Relaxed structures: Fd-3m LaRh2(100) on Pm-3n Nb3Au(100)

1 cell of LaRh2(100) on 1 of Nb3Au(100), with [011] along [010]; the film is strained by −3.5% and −3.5% in the plane and +4.6% along its normal. The learned potential PET-MAD placed the film on the substrate, for up to three pairs of terminations. DFT then relaxed up to 6 Å on each side of the interface, with the rest of the substrate held and the rest of the film rigid, and the same atoms of each slab alone.

The interface (5 Au, 7 La, 15 Nb and 14 Rh atoms), relaxed in r2SCAN+rVV10:
41
Lattice="5.2034 0 0 0 5.2034 0 0 0 38.4" pbc="T T F"
Au 2.603 2.583 6.508
Nb 1.238 5.186 6.625
Nb 3.96 5.188 6.631
Nb 0.001 2.594 7.647
Nb 2.601 1.298 9.061
Nb 2.598 3.907 9.054
Au 0.001 5.194 9.129
Nb 5.201 2.594 10.31
Nb 1.301 0 11.661
Nb 3.902 0 11.661
Au 2.602 2.602 11.661
Nb 0 2.604 12.974
Nb 2.6 1.296 14.217
Nb 2.6 3.913 14.216
Au 5.202 0.002 14.285
Nb 5.2 2.604 15.6
Au 2.597 2.607 16.677
Nb 1.275 0.005 16.92
Nb 3.918 0.006 16.917
Nb 5.197 2.608 18.28
Rh 2.588 1.327 19.04
Rh 2.598 3.889 19.039
La 5.194 0.007 20.17
Rh 1.284 2.612 21.017
Rh 3.899 2.606 21.02
La 2.592 0.009 22.087
Rh 5.197 1.314 23.058
Rh 5.191 3.905 23.058
La 2.59 2.611 24.079
Rh 1.291 0.005 25.051
Rh 3.894 0.013 25.051
La 5.191 2.611 26.048
Rh 2.591 1.31 27.057
Rh 2.589 3.908 27.061
La 5.195 0.01 28.004
Rh 1.282 2.608 29.078
Rh 3.896 2.612 29.081
La 2.59 0.005 29.948
Rh 5.184 1.261 31.011
Rh 5.197 3.955 31.009
La 2.594 2.607 31.947

The strained slab of Fd-3m LaRh2(100) alone (7 La and 14 Rh atoms), relaxed in r2SCAN+rVV10:
21
Lattice="5.2034 0 0 0 5.2034 0 0 0 25.92" pbc="T T F"
Rh 2.587 1.334 6.622
Rh 2.592 3.906 6.621
La 5.188 0.018 6.869
Rh 1.251 2.622 8.45
Rh 3.925 2.619 8.451
La 2.588 0.019 9.329
Rh 5.191 1.29 10.372
Rh 5.189 3.952 10.372
La 2.588 2.621 11.355
Rh 1.287 0.016 12.404
Rh 3.891 0.024 12.403
La 5.188 2.623 13.401
Rh 2.588 1.321 14.41
Rh 2.586 3.919 14.414
La 5.191 0.021 15.357
Rh 1.279 2.619 16.431
Rh 3.892 2.623 16.434
La 2.587 0.016 17.3
Rh 5.18 1.272 18.363
Rh 5.194 3.966 18.362
La 2.59 2.618 19.299

The interface (5 Au, 7 La, 15 Nb and 14 Rh atoms), relaxed in r2SCAN+rVV10:
41
Lattice="5.2034 0 0 0 5.2034 0 0 0 40.32" pbc="T T F"
Nb 5.193 2.581 7.121
Au 0.007 5.185 8.157
Nb 2.603 1.326 8.341
Nb 2.607 3.86 8.335
Nb 0.004 2.588 9.544
Nb 1.302 5.195 10.826
Nb 3.904 5.197 10.823
Au 2.605 2.594 10.889
Nb 0 2.602 12.159
Au 0 0 13.46
Nb 2.602 1.301 13.46
Nb 2.602 3.902 13.46
Nb 5.202 2.595 14.789
Au 2.6 2.59 16.038
Nb 1.317 5.161 16.017
Nb 3.883 5.161 16.016
Nb 5.201 2.717 17.514
Nb 2.599 1.228 18.445
Au 5.2 0.155 18.528
Nb 2.598 3.838 18.655
Rh 1.275 2.193 20.378
Rh 3.921 2.194 20.378
La 5.199 4.726 21.36
Rh 2.596 3.531 22.317
Rh 2.598 0.902 22.361
La 5.199 2.163 23.414
Rh 1.301 4.788 24.363
Rh 3.894 4.784 24.362
La 2.597 2.191 25.354
Rh 5.195 0.883 26.363
Rh 0 3.487 26.362
La 2.598 4.784 27.359
Rh 1.297 2.184 28.368
Rh 3.894 2.182 28.372
La 5.2 4.788 29.315
Rh 2.594 0.875 30.39
Rh 2.599 3.488 30.392
La 5.195 2.183 31.259
Rh 1.248 4.777 32.322
Rh 3.942 4.79 32.32
La 2.594 2.186 33.258

The interface (5 Au, 7 La, 15 Nb and 14 Rh atoms), relaxed in r2SCAN+rVV10:
41
Lattice="5.2034 0 0 0 5.2034 0 0 0 40.32" pbc="T T F"
Au 2.603 2.583 7.268
Nb 1.238 5.186 7.385
Nb 3.96 5.188 7.391
Nb 0.001 2.594 8.407
Nb 2.601 1.298 9.821
Nb 2.598 3.907 9.813
Au 0.001 5.194 9.889
Nb 5.201 2.594 11.07
Nb 1.301 0 12.421
Nb 3.902 0 12.421
Au 2.602 2.602 12.421
Nb 5.203 2.611 13.715
Au 5.203 0.005 14.957
Nb 2.6 1.294 15.021
Nb 2.601 3.902 15.067
Nb 5.202 2.614 16.375
Nb 1.281 0.025 17.498
Nb 3.92 0.025 17.498
Au 2.601 2.589 17.75
Nb 0.001 2.624 19.093
Rh 5.201 0.043 19.793
La 2.598 4.322 20.588
Rh 1.288 1.777 21.503
Rh 3.901 1.764 21.517
La 5.195 4.282 22.662
Rh 2.585 0.439 23.536
Rh 2.59 3.025 23.545
La 5.192 1.709 24.566
Rh 3.892 4.341 25.547
Rh 1.293 4.34 25.552
La 2.594 1.74 26.548
Rh 5.191 0.439 27.545
Rh 5.2 3.043 27.545
La 2.546 4.341 28.552
Rh 1.285 1.734 29.564
Rh 3.901 1.739 29.557
La 5.088 4.34 30.559
Rh 2.555 0.433 31.472
Rh 2.555 3.03 31.482
La 5.05 1.739 32.809
Rh 0.949 4.336 33.098

The strained slab of Fd-3m LaRh2(100) alone (7 La and 14 Rh atoms), relaxed in r2SCAN+rVV10:
21
Lattice="5.2034 0 0 0 5.2034 0 0 0 26.88" pbc="T T F"
Rh 0.304 0.217 6.859
La 2.344 4.179 7.057
Rh 3.86 1.73 8.463
Rh 1.263 1.86 8.588
La 5.087 4.32 9.452
Rh 2.568 0.52 10.454
Rh 2.584 3.145 10.454
La 5.186 1.794 11.45
Rh 1.285 4.431 12.463
Rh 3.884 4.432 12.458
La 2.586 1.831 13.459
Rh 5.183 0.53 14.457
Rh 5.192 3.134 14.456
La 2.538 4.431 15.464
Rh 1.277 1.825 16.475
Rh 3.893 1.83 16.469
La 5.08 4.431 17.47
Rh 2.547 0.524 18.384
Rh 2.547 3.121 18.393
La 5.042 1.83 19.72
Rh 0.941 4.426 20.009
